Relaxed surfaces of Cu2ZnSiSe2S2 (C2)

Miller indices refer to the conventional cell with roughly a = 12.1 Å, b = 5.4 Å, c = 5.4 Å, beta = 116.1°. A slab's termination, or an adsorbate's site, needn't be the most stable one. Unless it was free, the lattice is the bulk crystal's, which may come from another functional.

A (100) slab (6 Cu, 6 S, 6 Se, 3 Si and 3 Zn atoms), relaxed in r2SCAN:
24
Lattice="5.3633 0 0 0 5.3727 0 0 0 30.3238" pbc="T T F"
Cu 0.042 0.029 8.115
Se 3.981 1.719 8.302
S 1.424 3.856 8.462
Zn 2.655 0.12 9.718
Si 0.07 2.796 9.765
S 1.246 1.514 11.062
Se 4.114 4.076 11.156
Cu 2.654 2.641 12.443
Cu 5.347 0.293 12.486
Se 1.425 4.242 13.786
S 3.935 1.404 13.861
Si 2.743 0.152 15.162
Zn 5.296 2.839 15.162
Se 1.425 1.435 16.537
S 3.935 4.273 16.462
Cu 5.347 0.012 17.838
Cu 2.654 3.036 17.881
Se 4.114 1.601 19.168
S 1.246 4.163 19.261
Zn 2.655 0.185 20.606
Si 0.07 2.882 20.558
S 1.424 1.821 21.861
Se 3.981 3.958 22.022
Cu 0.042 0.275 22.208

A (100) slab (6 Cu, 6 S, 6 Se, 3 Si and 3 Zn atoms), relaxed in r2SCAN with the first 8 atoms held:
24
Lattice="5.3633 0 0 0 5.3727 0 0 0 29.003" pbc="T T F"
S 3.952 1.4 12.542
Se 1.432 4.247 12.463
Si 2.754 0.152 13.841
Zn 5.309 2.839 13.841
S 3.952 4.277 15.14
Se 1.432 1.43 15.219
Cu 5.357 0.011 16.536
Cu 2.675 3.03 16.54
Se 4.157 1.555 7.025
S 1.273 4.026 7.144
Zn 2.654 0.115 8.307
Si 0.088 2.817 8.37
S 1.278 1.54 9.732
Se 4.11 4.078 9.827
Cu 0.001 0.299 11.073
Cu 2.686 2.646 11.067
Se 4.122 1.625 17.824
S 1.295 4.156 17.983
Zn 2.71 0.178 19.278
Si 0.063 2.9 19.277
S 1.305 1.607 20.611
Se 4.387 4.492 20.887
Cu 4.418 1.482 21.027
Cu 2.677 3.111 21.108

A (100) slab (6 Cu, 6 S, 6 Se, 3 Si and 3 Zn atoms), relaxed in r2SCAN with the first 8 atoms held:
24
Lattice="5.3633 0 0 0 5.3727 0 0 0 29.003" pbc="T T F"
S 3.952 1.4 12.542
Se 1.432 4.247 12.463
Si 2.754 0.152 13.841
Zn 5.309 2.839 13.841
S 3.952 4.277 15.14
Se 1.432 1.43 15.219
Cu 5.357 0.011 16.536
Cu 2.675 3.03 16.54
Se 4.157 1.558 7.032
S 1.271 4.03 7.151
Zn 2.653 0.118 8.308
Si 0.091 2.817 8.373
S 1.279 1.54 9.736
Se 4.109 4.08 9.827
Cu 5.361 0.298 11.079
Cu 2.688 2.649 11.074
Se 4.129 1.636 17.817
S 1.293 4.15 17.992
Zn 2.727 0.175 19.274
Si 0.073 2.88 19.287
S 1.296 1.571 20.595
Se 4.416 4.403 20.89
Cu 4.426 1.383 20.95
Cu 2.716 3.014 21.105

A (101) slab (12 Cu, 12 S, 12 Se, 6 Si and 6 Zn atoms), relaxed in r2SCAN:
48
Lattice="5.3633 0 0 0 15.1542 0 0 0 23.9402" pbc="T T F"
Se 1.396 11.21 6.767
S 1.136 3.715 6.869
S 1.411 7.254 7.194
Se 1.459 15.129 7.162
Cu 0.553 9.248 7.639
Zn 0.292 13.022 7.725
Cu 0.216 1.905 7.773
Si 0.56 5.447 7.853
Cu 2.311 3.719 8.818
Cu 2.333 11.445 8.932
S 3.801 1.838 9.088
Se 4.031 5.503 9.072
Zn 2.661 7.659 9.142
Se 4.093 9.59 9.147
Si 2.677 15.124 9.065
S 3.813 13.278 9.151
Cu 5.292 13.096 10.874
Zn 5.222 1.842 11.002
Se 1.355 3.831 11.045
S 1.201 7.63 11.032
Si 0.032 9.457 11.027
S 1.249 11.232 10.968
Se 1.363 15.048 10.973
Cu 5.265 5.772 11.136
Cu 2.583 7.406 12.804
Si 2.713 3.721 12.913
S 3.883 5.548 12.909
Se 4.036 9.347 12.895
Zn 2.541 11.336 12.938
S 3.931 1.946 12.972
Se 4.045 13.284 12.967
Cu 2.611 0.082 13.066
Se 1.411 3.588 14.794
Zn 5.342 5.519 14.798
S 1.132 15.054 14.79
Se 1.349 7.675 14.869
S 1.119 11.34 14.852
Si 5.358 13.208 14.875
Cu 5.014 1.733 15.008
Cu 4.993 9.459 15.123
Si 3.242 7.731 16.087
Zn 2.973 0.156 16.215
Cu 2.898 11.273 16.168
Cu 3.235 3.93 16.301
S 4.093 5.924 16.746
Se 4.141 13.203 16.778
S 3.818 9.463 17.071
Se 4.078 1.968 17.173

A (30-1) slab (12 Cu, 12 S, 12 Se, 6 Si and 6 Zn atoms), relaxed in r2SCAN:
48
Lattice="5.3633 0 0 0 15.2974 0 0 0 23.8437" pbc="T T F"
S 4.013 0.082 6.82
Se 4.258 7.581 6.822
Se 4.06 3.919 7.169
S 3.925 11.493 7.267
Zn 4.961 13.56 7.619
Cu 5.045 9.617 7.657
Cu 4.944 1.798 7.787
Si 4.915 5.828 8.037
Cu 2.932 0.101 8.775
Cu 3.101 7.446 8.921
S 1.46 5.752 8.976
Se 1.586 9.499 8.997
Zn 2.641 3.621 9.127
Si 2.794 11.472 9.056
Se 1.521 13.379 9.14
S 1.278 1.775 9.253
Cu 5.312 5.817 10.639
Se 4.112 0.024 10.93
Zn 0.023 9.608 10.91
S 3.998 11.508 10.875
Si 0.088 1.873 11.044
S 4.018 7.66 11.024
Se 4.106 3.757 11.141
Cu 0.062 13.286 11.064
Se 1.425 5.796 12.702
S 1.337 1.894 12.82
Si 2.769 7.68 12.8
Cu 2.744 11.565 12.78
Se 1.43 9.529 12.914
Zn 2.705 15.243 12.934
S 1.317 13.343 12.969
Cu 2.63 3.737 13.204
S 3.96 7.779 14.59
Zn 5.323 5.932 14.717
Se 4.203 11.472 14.703
Se 4.267 0.055 14.847
Si 0.113 13.379 14.788
Cu 0.419 2.107 14.922
S 4.142 3.801 14.868
Cu 0.251 9.453 15.069
Si 2.233 3.725 15.807
Cu 2.262 7.755 16.057
Zn 2.28 11.291 16.224
Cu 2.363 15.234 16.187
S 1.243 13.358 16.577
Se 1.379 5.634 16.675
Se 1.577 1.972 17.021
S 1.332 9.471 17.024

A (210) slab (12 Cu, 12 S, 12 Se, 6 Si and 6 Zn atoms), relaxed in r2SCAN with the first 16 atoms held:
48
Lattice="5.3727 0 0 0.1015 15.2123 0 0 0 23.818" pbc="T T F"
S 1.298 0.117 10.943
Zn 0.101 9.578 10.92
S 1.54 11.456 10.873
Si 0.051 1.882 11.01
Se 1.328 3.792 11.043
Cu 5.282 5.74 10.952
Se 1.51 7.553 11.002
Cu 0.293 13.349 10.955
Zn 2.737 0.081 12.821
S 4.176 1.959 12.775
S 4.036 5.832 12.845
Cu 2.929 3.852 12.856
Si 2.788 7.597 12.911
Se 4.066 9.507 12.945
Cu 2.647 11.455 12.854
Se 4.247 13.268 12.904
S 1.453 0.112 6.803
Se 1.265 7.605 6.827
Se 1.628 11.398 7.142
S 1.411 4.007 7.195
Cu 0.645 1.96 7.623
Zn 0.53 13.547 7.621
Cu 0.32 9.543 7.759
Si 0.535 5.792 7.851
Cu 2.594 7.59 8.834
Cu 2.289 0.022 8.871
S 4.125 5.816 8.991
Se 4.148 1.769 9.114
Zn 2.82 3.767 9.062
S 3.947 9.532 9.086
Si 2.798 11.381 9.084
Se 4.008 13.332 9.158
Zn 0.141 5.934 14.731
S 1.549 7.755 14.662
S 1.337 11.485 14.729
Se 1.256 0.055 14.828
Se 1.438 3.737 14.777
Si 0.151 13.289 14.829
Cu 5.033 1.993 14.94
Cu 5.37 9.569 15.035
Si 3.352 3.638 15.956
Cu 3.235 7.631 16.127
Cu 3.183 0.014 16.168
Zn 3.194 11.299 16.155
S 4.349 13.309 16.585
Se 4.203 5.563 16.766
S 3.973 1.921 16.949
Se 4.232 9.458 17.116
